Relaxed structures from a DFT study of B on C's site next to Si on C's site in C (Fd-3m)

They can include metastable forms and reference structures, such as a clean host or a free molecule. Learned potentials proposed many of the starting structures, and made any amorphous part.

A periodic cell (BC254Si, charge +1), relaxed in r2SCAN:
256
Lattice="-7.1201 7.1201 7.1201 7.1201 -7.1201 7.1201 7.1201 7.1201 -7.1201" pbc="T T T"
C 6.229 6.229 -6.225
C 7.119 5.34 -5.337
C 5.341 7.121 -5.337
C 6.229 4.45 -4.448
C 4.453 6.235 -4.449
C 3.564 3.564 -3.56
C 7.117 3.56 -3.559
C 5.34 5.341 -3.56
C 3.56 7.123 -3.561
C 2.676 2.673 -2.667
C 9.779 2.673 -2.667
C 4.451 4.45 -2.671
C 8.006 4.452 -2.669
C 6.228 6.231 -2.671
C 4.448 8.011 -2.672
C 3.564 1.78 -1.776
C 7.117 1.781 -1.779
C 10.652 1.795 -1.753
C 1.784 3.562 -1.778
C 5.339 3.557 -1.783
C 8.89 3.566 -1.774
C 3.557 5.339 -1.785
C 7.115 5.342 -1.779
C 5.336 7.12 -1.784
C 3.555 8.9 -1.785
C 1.78 10.675 -1.778
C 2.685 0.889 -0.873
C 6.229 0.891 -0.889
C 9.781 0.883 -0.881
C 0.902 2.671 -0.875
C 4.451 2.668 -0.89
C 8.006 2.67 -0.887
C 2.67 4.45 -0.89
C 6.227 4.443 -0.897
C 4.442 6.227 -0.9
C 2.653 8.009 -0.905
C 0.002 -0.003 0.008
C 3.567 0.002 0.008
C 7.119 0.003 0
C 10.679 -0.002 0.006
C 1.787 1.779 0.011
C 5.34 1.78 0.002
C 8.893 1.784 0.006
C 0 3.56 0.006
C 3.557 3.555 -0.001
C 7.115 3.56 0.002
C 1.772 5.337 -0.002
C 5.332 5.325 -0.015
C 3.529 7.118 -0.029
C 1.769 8.899 -0.008
C -0.003 10.671 0.008
C 4.403 7.998 0.846
C 2.67 -0.888 0.894
C 6.229 -0.885 0.889
C 9.79 -0.887 0.893
C 0.89 0.89 0.895
C 4.453 0.89 0.895
C 8.007 0.89 0.892
C 11.568 0.891 0.893
C -0.892 2.671 0.893
C 2.67 2.667 0.895
C 6.228 2.669 0.891
C 9.786 2.67 0.894
C 0.886 4.449 0.893
C 4.442 4.439 0.887
C 8.007 4.45 0.892
C -0.891 6.232 0.892
C 2.655 6.224 0.884
C 6.217 6.208 0.869
C 0.884 8.01 0.889
C -0.891 9.786 0.895
C 2.654 9.791 0.877
C 0.887 11.569 0.894
C 5.206 7.036 1.696
C 3.559 -1.774 1.779
C 7.122 -1.772 1.778
C 10.687 -1.772 1.782
C 1.779 0 1.783
C 5.341 0.002 1.782
C 8.899 0.003 1.781
C -0.003 1.778 1.783
C 3.56 1.779 1.783
C 7.118 1.781 1.781
C 10.678 1.781 1.782
C -1.782 3.56 1.782
C 1.771 3.551 1.782
C 5.336 3.556 1.78
C 8.897 3.56 1.784
C -0.004 5.34 1.781
C 3.529 5.311 1.778
C 7.113 5.338 1.786
C -1.782 7.121 1.781
C 1.771 7.117 1.778
C -0.004 8.898 1.782
C 3.532 8.902 1.758
C -1.78 10.679 1.783
C 1.773 10.68 1.779
C 2.661 -2.662 2.663
C 6.23 -2.662 2.669
C 9.805 -2.654 2.669
C 0.887 -0.888 2.671
C 4.448 -0.887 2.671
C 8.01 -0.885 2.67
C -0.891 0.89 2.671
C 2.669 0.89 2.672
C 6.229 0.89 2.671
C 9.789 0.891 2.671
C -2.67 2.669 2.671
C 0.884 2.666 2.671
C 4.448 2.667 2.672
C 8.008 2.669 2.671
C 2.653 4.434 2.669
C 6.226 4.444 2.673
C -0.893 4.45 2.671
C -2.67 6.231 2.671
C 0.884 6.229 2.67
C 4.403 6.186 2.659
C -0.891 8.01 2.671
C 2.66 8.009 2.669
C -2.668 9.791 2.672
C 0.886 9.791 2.671
C 3.532 -3.534 3.576
C 7.142 -3.533 3.562
C 1.773 -1.775 3.564
C 5.339 -1.774 3.56
C 8.907 -1.77 3.559
C -0.002 0.001 3.561
C 3.558 0.002 3.561
C 7.118 0.002 3.559
C -1.781 1.78 3.56
C 1.778 1.779 3.56
C 5.339 1.779 3.56
C 8.898 1.78 3.559
C -3.558 3.557 3.561
C -0.004 3.559 3.559
C 3.555 3.554 3.56
C 7.119 3.556 3.563
C -1.781 5.341 3.559
C 1.769 5.332 3.559
C 5.336 5.326 3.563
C -3.557 7.12 3.563
C -0.004 7.121 3.559
C 3.532 7.097 3.562
C -1.781 8.9 3.56
C 1.773 8.899 3.56
C 9.79 -0.885 4.447
C 0.888 0.891 4.449
C 4.45 0.89 4.449
C 8.004 0.89 4.447
C -0.893 2.671 4.448
C 2.669 2.668 4.449
C 9.789 2.668 4.449
C 0.884 4.449 4.447
C -2.67 4.45 4.449
C -0.891 6.234 4.447
C -0.892 9.789 4.449
C 6.299 -4.432 4.469
C 4.446 -2.66 4.453
C 8.022 -2.655 4.451
C 2.666 -0.887 4.451
C 6.228 -0.887 4.451
C 6.228 2.667 4.451
C 4.446 4.443 4.453
C 8.012 4.439 4.457
C -4.441 6.227 4.457
C 2.654 6.217 4.451
C 6.241 6.186 4.496
C 4.43 7.94 4.469
C -2.668 8.011 4.451
C 0.886 8.011 4.451
C 3.553 -1.771 5.346
C 7.12 -1.774 5.341
C 1.777 0.004 5.341
C 5.338 0.002 5.341
C 8.891 0.002 5.332
C -0.001 1.783 5.336
C 3.562 1.78 5.337
C 7.116 1.779 5.339
C -1.781 3.563 5.335
C 1.78 3.562 5.335
C 5.339 3.554 5.344
C -3.556 5.339 5.342
C -0.003 5.348 5.332
C 3.557 5.335 5.342
C -1.78 7.123 5.339
C 1.773 7.118 5.341
C 7.142 -5.338 5.367
C 5.323 -3.534 5.367
C 7.121 5.311 5.37
C -5.312 7.118 5.37
C 5.337 7.097 5.367
C 6.23 -6.231 6.239
C 4.446 -4.447 6.24
C 2.666 -2.668 6.233
C 6.236 -2.662 6.239
C 0.887 -0.888 6.23
C 4.449 -0.887 6.233
C 8.006 -0.888 6.229
C -0.894 0.892 6.224
C 2.676 0.892 6.224
C 6.227 0.89 6.231
C -2.674 2.673 6.223
C 0.892 2.677 6.22
C 4.45 2.668 6.231
C 8.004 2.667 6.23
C -4.451 4.45 6.23
C 2.669 4.449 6.23
C 6.23 4.434 6.247
C -0.89 4.466 6.215
C -6.225 6.224 6.244
C -2.668 6.235 6.23
C 0.887 6.233 6.229
C 4.448 6.217 6.245
C 5.339 -5.341 7.127
C 3.553 -3.554 7.13
C 1.774 -1.776 7.125
C 5.335 -1.774 7.126
C -0.007 0.006 7.118
C 3.559 0.004 7.122
C 7.116 0 7.12
C -1.784 1.783 7.107
C 1.794 1.787 7.105
C 5.339 1.779 7.122
C -3.563 3.562 7.115
C 0.001 3.59 7.091
C 3.564 3.562 7.119
C -5.338 5.337 7.127
C 1.782 5.347 7.118
C 5.34 5.332 7.131
C -1.78 5.35 7.112
C 4.449 -2.668 8.014
C 2.669 -0.888 8.012
C 0.91 0.902 7.989
C 4.45 0.891 8.011
C -0.879 2.716 7.966
C 2.679 2.677 8.007
C 4.452 4.449 8.015
C -2.672 4.465 7.997
C 0.895 4.464 8.005
C 0.083 1.913 8.816
C 3.559 -1.779 8.904
C 1.781 0.006 8.907
C 3.563 1.783 8.9
C -1.783 3.587 8.878
C 1.808 3.59 8.898
C -2.69 2.688 9.72
C 2.676 -2.677 9.793
C 0.91 -0.912 9.803
Si -0.911 0.91 9.81
C 2.675 0.892 9.793
C 0.933 2.716 9.779
C 1.794 -1.795 10.688
C 1.793 1.783 10.683
C 0.083 -0.084 10.814
B -2.006 2.005 10.906
C 0.933 0.878 11.616

A periodic cell (BC254Si, net moment 1 μB), relaxed in r2SCAN:
256
Lattice="-7.1201 7.1201 7.1201 7.1201 -7.1201 7.1201 7.1201 7.1201 -7.1201" pbc="T T T"
C 6.229 6.228 -6.227
C 7.117 5.341 -5.338
C 5.339 7.12 -5.338
C 6.227 4.45 -4.449
C 4.45 6.23 -4.45
C 7.115 3.561 -3.558
C 5.338 5.339 -3.561
C 3.562 7.121 -3.561
C 2.672 2.67 -2.669
C 6.226 2.669 -2.669
C 4.449 4.446 -2.673
C 7.998 4.454 -2.664
C 2.673 6.231 -2.673
C 6.227 6.231 -2.671
C 4.45 8.01 -2.672
C 9.75 2.681 -2.628
C 3.56 1.78 -1.78
C 7.114 1.781 -1.777
C 10.662 1.774 -1.757
C 1.785 3.561 -1.778
C 5.338 3.557 -1.781
C 8.872 3.561 -1.753
C 3.561 5.333 -1.787
C 7.114 5.341 -1.778
C 5.338 7.117 -1.784
C 3.558 8.898 -1.784
C 2.672 0.89 -0.888
C 6.228 0.892 -0.89
C 9.779 0.89 -0.876
C 0.903 2.671 -0.875
C 4.449 2.669 -0.89
C 7.994 2.671 -0.875
C 2.671 4.447 -0.891
C 6.226 4.446 -0.89
C 4.448 6.215 -0.904
C 2.665 8.004 -0.9
C 0.001 -0.002 0.005
C 3.561 0.002 0
C 7.121 0.005 -0.001
C 10.678 -0.002 0.007
C 1.787 1.78 0.008
C 5.338 1.781 0.001
C 8.892 1.78 0.01
C 0.001 3.561 0.007
C 3.56 3.558 0.001
C 7.111 3.558 0.007
C 1.777 5.334 -0.002
C 5.339 5.331 -0.007
C 3.558 7.093 -0.027
C 1.758 8.897 -0.02
C 2.67 -0.888 0.891
C 6.235 -0.879 0.886
C 9.792 -0.889 0.893
C 0.891 0.89 0.893
C 4.45 0.892 0.891
C 8.008 0.893 0.894
C 11.569 0.89 0.893
C -0.891 2.67 0.893
C 2.673 2.669 0.894
C 6.225 2.67 0.894
C 9.788 2.67 0.894
C 0.888 4.447 0.893
C 4.449 4.446 0.889
C 8.008 4.448 0.893
C -0.894 6.231 0.894
C 2.664 6.218 0.885
C 6.229 6.217 0.88
C 0.878 8.004 0.886
C 4.438 7.969 0.852
C 2.641 9.776 0.862
C 0.887 11.569 0.891
C 3.462 8.782 1.684
C 3.562 -1.774 1.783
C 7.146 -1.753 1.78
C 10.681 -1.781 1.781
C 1.778 0.002 1.782
C 5.341 0.004 1.78
C 8.906 0.008 1.782
C -0.001 1.78 1.782
C 3.561 1.78 1.782
C 7.118 1.781 1.783
C 10.681 1.781 1.782
C -1.782 3.559 1.782
C 1.779 3.558 1.781
C 5.338 3.558 1.782
C 8.9 3.559 1.783
C -0.009 5.333 1.782
C 3.557 5.334 1.779
C 7.121 5.334 1.779
C -1.782 7.121 1.783
C 1.752 7.093 1.78
C 5.345 7.098 1.764
C -0.005 8.898 1.78
C -1.781 10.678 1.782
C 1.772 10.678 1.783
C 9.793 -2.669 2.67
C 2.641 -2.642 2.685
C 6.27 -2.631 2.659
C 0.879 -0.88 2.673
C 4.45 -0.884 2.672
C 8.024 -0.875 2.669
C -0.893 0.892 2.671
C 2.669 0.892 2.671
C 6.229 0.892 2.671
C 9.793 0.894 2.67
C -2.671 2.67 2.671
C 0.889 2.669 2.67
C 4.449 2.67 2.671
C 8.009 2.67 2.671
C -0.895 4.446 2.67
C 2.668 4.446 2.67
C 6.229 4.447 2.671
C -2.671 6.23 2.671
C 0.874 6.215 2.669
C 4.448 6.223 2.67
C -0.894 8.01 2.671
C 2.63 7.969 2.659
C -2.671 9.79 2.671
C 0.883 9.789 2.672
C 7.141 -3.543 3.566
C 1.758 -1.759 3.564
C 5.341 -1.768 3.562
C 8.908 -1.773 3.56
C -0.006 0.005 3.56
C 3.558 0.004 3.562
C 7.122 0.005 3.56
C -1.781 1.78 3.559
C 1.78 1.781 3.56
C 5.339 1.781 3.56
C 8.9 1.781 3.56
C -3.559 3.558 3.56
C -0.002 3.557 3.559
C 3.56 3.558 3.559
C 7.119 3.559 3.56
C -1.782 5.339 3.56
C 1.772 5.331 3.56
C 5.339 5.336 3.561
C -3.56 7.12 3.56
C -0.006 7.117 3.56
C 3.542 7.098 3.566
C -1.782 8.9 3.56
C 1.767 8.898 3.562
C -3.559 10.679 3.559
C 3.462 -3.464 3.679
C 0.888 0.892 4.449
C 8.008 0.891 4.448
C -0.891 2.669 4.448
C 2.673 2.67 4.447
C 6.227 2.67 4.448
C 9.789 2.669 4.449
C -2.67 4.45 4.449
C 0.888 4.446 4.447
C -0.892 6.231 4.448
C -2.671 8.012 4.448
C 6.269 -4.404 4.49
C 8.022 -2.66 4.45
C 4.438 -2.631 4.492
C 2.665 -0.879 4.456
C 6.231 -0.884 4.452
C 4.45 0.892 4.451
C 4.449 4.447 4.451
C 8.011 4.447 4.45
C -4.448 6.228 4.45
C 2.659 6.217 4.45
C 6.231 6.222 4.452
C 0.883 8.008 4.452
C 4.403 7.97 4.49
C 7.121 -1.777 5.342
C 1.778 0.005 5.342
C 5.338 0.005 5.343
C 8.898 -0.002 5.335
C 0.002 1.781 5.336
C 3.562 1.781 5.339
C 7.114 1.78 5.335
C -1.779 3.561 5.336
C 1.786 3.558 5.333
C 5.339 3.559 5.341
C 8.898 3.558 5.338
C -3.559 5.341 5.338
C 0 5.341 5.335
C 3.558 5.334 5.343
C 7.121 5.335 5.343
C -5.336 7.118 5.343
C -1.782 7.125 5.335
C 1.775 7.118 5.342
C 7.144 -5.337 5.366
C 5.345 -3.543 5.363
C 3.558 -1.753 5.367
C 5.336 7.095 5.366
C 6.231 -6.232 6.239
C 4.448 -4.45 6.237
C 2.664 -2.665 6.243
C 6.229 -2.66 6.244
C 0.888 -0.889 6.23
C 4.448 -0.875 6.245
C 8.008 -0.89 6.23
C -0.889 0.888 6.225
C 2.673 0.893 6.23
C 6.227 0.891 6.23
C -2.67 2.668 6.224
C 0.904 2.671 6.216
C 4.45 2.67 6.23
C 7.999 2.668 6.22
C -4.45 4.449 6.229
C 2.672 4.448 6.229
C 6.229 4.447 6.232
C -0.885 4.454 6.22
C -6.23 6.229 6.232
C -2.669 6.24 6.22
C 0.889 6.231 6.23
C 4.448 6.216 6.245
C 5.339 -5.34 7.125
C 3.557 -3.558 7.126
C 1.777 -1.778 7.126
C 5.339 -1.773 7.13
C 0.001 -0.002 7.117
C 3.561 0.008 7.127
C 7.114 -0.002 7.119
C -1.779 1.778 7.109
C 1.788 1.78 7.113
C 5.338 1.781 7.121
C -3.559 3.557 7.114
C 0.026 3.561 7.094
C 3.561 3.559 7.121
C 7.117 3.558 7.12
C -5.339 5.338 7.122
C 1.785 5.342 7.118
C 5.339 5.332 7.128
C -1.778 5.361 7.1
C 4.449 -2.669 8.014
C 2.671 -0.889 8.013
C 0.902 0.89 8
C 4.449 0.894 8.014
C -0.85 2.681 7.972
C 2.673 2.67 8.009
C 6.227 2.669 8.011
C 4.45 4.446 8.014
C -2.657 4.478 7.982
C 0.901 4.455 8.005
C -1.663 3.657 8.804
C 3.56 -1.781 8.903
C 1.785 -0.002 8.9
C 0.021 1.774 8.884
C 3.561 1.781 8.902
C 1.785 3.562 8.899
C -0.851 0.85 9.744
C 2.673 -2.674 9.792
C 0.903 -0.904 9.789
C 2.672 0.89 9.791
Si -2.662 2.661 9.799
C 0.896 2.671 9.79
C 1.787 -1.788 10.681
C 0.024 -0.025 10.678
C 1.783 1.78 10.681
B -1.61 1.608 10.852
C 0.897 0.888 11.573

A periodic cell (BC254Si, charge -1), relaxed in r2SCAN:
256
Lattice="-7.1201 7.1201 7.1201 7.1201 -7.1201 7.1201 7.1201 7.1201 -7.1201" pbc="T T T"
C 6.228 6.227 -6.226
C 7.115 5.342 -5.338
C 5.338 7.12 -5.338
C 6.227 4.45 -4.448
C 4.449 6.23 -4.449
C 7.115 3.561 -3.558
C 5.338 5.34 -3.56
C 3.561 7.121 -3.56
C 2.671 2.669 -2.669
C 6.227 2.67 -2.67
C 4.449 4.446 -2.673
C 7.998 4.455 -2.665
C 2.672 6.23 -2.673
C 6.226 6.232 -2.67
C 4.449 8.01 -2.671
C 9.758 2.683 -2.637
C 3.56 1.781 -1.78
C 7.116 1.781 -1.778
C 10.673 1.77 -1.764
C 1.785 3.56 -1.776
C 5.338 3.558 -1.781
C 8.876 3.559 -1.757
C 3.561 5.334 -1.786
C 7.114 5.342 -1.778
C 5.338 7.118 -1.783
C 3.558 8.899 -1.784
C 2.673 0.891 -0.887
C 6.229 0.893 -0.891
C 9.783 0.891 -0.879
C 0.909 2.666 -0.869
C 4.449 2.67 -0.889
C 7.997 2.672 -0.877
C 2.671 4.447 -0.89
C 6.226 4.447 -0.89
C 4.447 6.217 -0.902
C 2.664 8.005 -0.9
C 0 -0.001 0.005
C 3.561 0.004 -0.002
C 7.121 0.005 -0.001
C 10.679 -0.004 0.007
C 1.79 1.782 0.012
C 5.339 1.781 0.001
C 8.894 1.779 0.008
C 0.003 3.56 0.007
C 3.561 3.559 0.002
C 7.113 3.558 0.007
C 1.778 5.335 -0.001
C 5.339 5.333 -0.004
C 3.56 7.097 -0.023
C 1.751 8.901 -0.027
C 2.668 -0.886 0.89
C 6.234 -0.879 0.885
C 9.792 -0.889 0.893
C 0.891 0.891 0.894
C 4.45 0.892 0.891
C 8.009 0.893 0.894
C 11.57 0.889 0.893
C -0.89 2.669 0.893
C 2.675 2.669 0.897
C 6.226 2.67 0.894
C 9.789 2.67 0.893
C 0.888 4.447 0.893
C 4.449 4.447 0.89
C 8.008 4.448 0.893
C -0.894 6.23 0.894
C 2.665 6.22 0.887
C 6.228 6.22 0.884
C 0.878 8.005 0.885
C 4.436 7.978 0.859
C 2.631 9.775 0.852
C 0.884 11.571 0.89
C 3.447 8.803 1.669
C 3.557 -1.769 1.779
C 7.142 -1.757 1.781
C 10.68 -1.782 1.783
C 1.777 0.004 1.782
C 5.34 0.004 1.779
C 8.905 0.006 1.782
C -0.001 1.781 1.782
C 3.562 1.781 1.783
C 7.118 1.781 1.782
C 10.681 1.78 1.782
C -1.782 3.558 1.782
C 1.78 3.559 1.783
C 5.339 3.559 1.782
C 8.901 3.558 1.782
C -0.007 5.334 1.782
C 3.559 5.336 1.781
C 7.123 5.334 1.781
C -1.782 7.121 1.782
C 1.756 7.097 1.781
C 5.349 7.105 1.775
C -0.005 8.899 1.779
C -1.783 10.677 1.783
C 1.767 10.682 1.779
C 9.792 -2.67 2.671
C 2.631 -2.632 2.685
C 6.261 -2.639 2.658
C 0.874 -0.876 2.674
C 4.449 -0.884 2.67
C 8.022 -0.878 2.669
C -0.894 0.893 2.672
C 2.669 0.892 2.672
C 6.229 0.892 2.671
C 9.793 0.893 2.67
C -2.67 2.669 2.671
C 0.889 2.67 2.671
C 4.45 2.67 2.671
C 8.009 2.67 2.671
C -0.894 4.446 2.67
C 2.669 4.447 2.671
C 6.23 4.448 2.671
C -2.671 6.23 2.671
C 0.877 6.217 2.669
C 4.45 6.226 2.672
C -0.893 8.01 2.671
C 2.637 7.978 2.658
C -2.671 9.789 2.671
C 0.883 9.79 2.67
C 7.134 -3.554 3.571
C 1.751 -1.753 3.56
C 5.339 -1.772 3.561
C 8.906 -1.775 3.561
C -0.009 0.008 3.56
C 3.558 0.004 3.562
C 7.121 0.003 3.559
C -1.782 1.781 3.56
C 1.779 1.781 3.56
C 5.338 1.781 3.56
C 8.899 1.78 3.559
C -3.558 3.557 3.559
C -0.002 3.558 3.56
C 3.561 3.559 3.56
C 7.119 3.559 3.56
C -1.781 5.34 3.559
C 1.774 5.333 3.561
C 5.341 5.337 3.562
C -3.56 7.12 3.56
C -0.004 7.118 3.559
C 3.553 7.105 3.571
C -1.782 8.901 3.56
C 1.771 8.9 3.561
C -3.56 10.678 3.56
C 3.447 -3.448 3.657
C 8.019 -2.664 4.449
C 8.007 0.89 4.447
C -0.891 2.67 4.449
C 2.673 2.67 4.448
C 6.226 2.669 4.447
C 9.789 2.669 4.448
C -2.67 4.45 4.448
C 0.889 4.447 4.447
C 8.012 4.446 4.45
C -4.447 6.227 4.45
C -0.891 6.232 4.447
C 2.663 6.22 4.449
C -2.67 8.013 4.447
C 6.284 -4.435 4.506
C 4.436 -2.639 4.483
C 2.664 -0.879 4.455
C 6.229 -0.887 4.451
C 0.887 0.893 4.45
C 4.449 0.892 4.451
C 4.45 4.448 4.451
C 6.233 6.22 4.455
C 0.886 8.009 4.451
C 4.434 7.955 4.506
C 7.12 -1.779 5.341
C 1.777 0.005 5.342
C 5.338 0.003 5.342
C 8.897 -0.002 5.335
C 0.001 1.781 5.337
C 3.561 1.781 5.34
C 7.111 1.781 5.333
C -1.78 3.561 5.336
C 1.785 3.558 5.334
C 5.338 3.559 5.341
C 8.897 3.558 5.336
C -3.559 5.342 5.336
C 0.001 5.342 5.335
C 3.559 5.334 5.344
C 7.12 5.335 5.342
C -5.336 7.119 5.342
C -1.782 7.128 5.333
C 1.778 7.119 5.341
C 7.149 -5.331 5.371
C 5.349 -3.554 5.356
C 3.56 -1.757 5.363
C 5.329 7.09 5.371
C 6.233 -6.235 6.24
C 4.45 -4.452 6.234
C 2.665 -2.666 6.24
C 6.228 -2.664 6.241
C 0.888 -0.889 6.232
C 4.447 -0.878 6.243
C 8.008 -0.891 6.229
C -0.891 0.889 6.228
C 2.672 0.893 6.231
C 6.226 0.89 6.229
C -2.671 2.67 6.225
C 0.902 2.672 6.218
C 4.449 2.67 6.231
C 7.995 2.667 6.216
C 2.672 4.448 6.23
C 6.228 4.446 6.233
C -4.452 4.451 6.226
C -0.886 4.455 6.22
C -6.23 6.229 6.232
C -2.668 6.244 6.216
C 0.89 6.231 6.229
C 4.453 6.21 6.251
C 5.341 -5.342 7.124
C 3.559 -3.56 7.124
C 1.778 -1.779 7.125
C 5.339 -1.775 7.128
C 0 -0.001 7.12
C 3.561 0.006 7.127
C 7.114 -0.002 7.119
C -1.781 1.78 7.112
C 1.786 1.779 7.116
C 5.338 1.78 7.121
C -3.563 3.562 7.109
C 0.022 3.559 7.097
C 3.56 3.558 7.122
C 7.115 3.558 7.118
C -5.341 5.34 7.121
C 1.784 5.341 7.119
C 5.337 5.329 7.132
C -1.782 5.367 7.093
C 4.449 -2.67 8.013
C 2.671 -0.889 8.013
C 0.899 0.891 8.004
C 4.449 0.893 8.014
C -0.859 2.683 7.979
C 2.671 2.67 8.011
C 6.227 2.669 8.011
C 4.45 4.444 8.017
C -2.657 4.488 7.973
C 0.899 4.454 8.007
C -1.684 3.672 8.789
C 3.561 -1.782 8.902
C 1.785 -0.004 8.901
C 0.014 1.77 8.895
C 3.56 1.78 8.902
C 1.783 3.56 8.901
C 2.675 -2.676 9.792
C 0.909 -0.91 9.795
C -0.836 0.835 9.776
C 2.671 0.889 9.791
Si -2.665 2.663 9.797
C 0.893 2.669 9.792
C 1.79 -1.791 10.679
C 0.029 -0.03 10.671
C 1.782 1.778 10.683
B -1.655 1.654 10.807
C 0.899 0.885 11.575
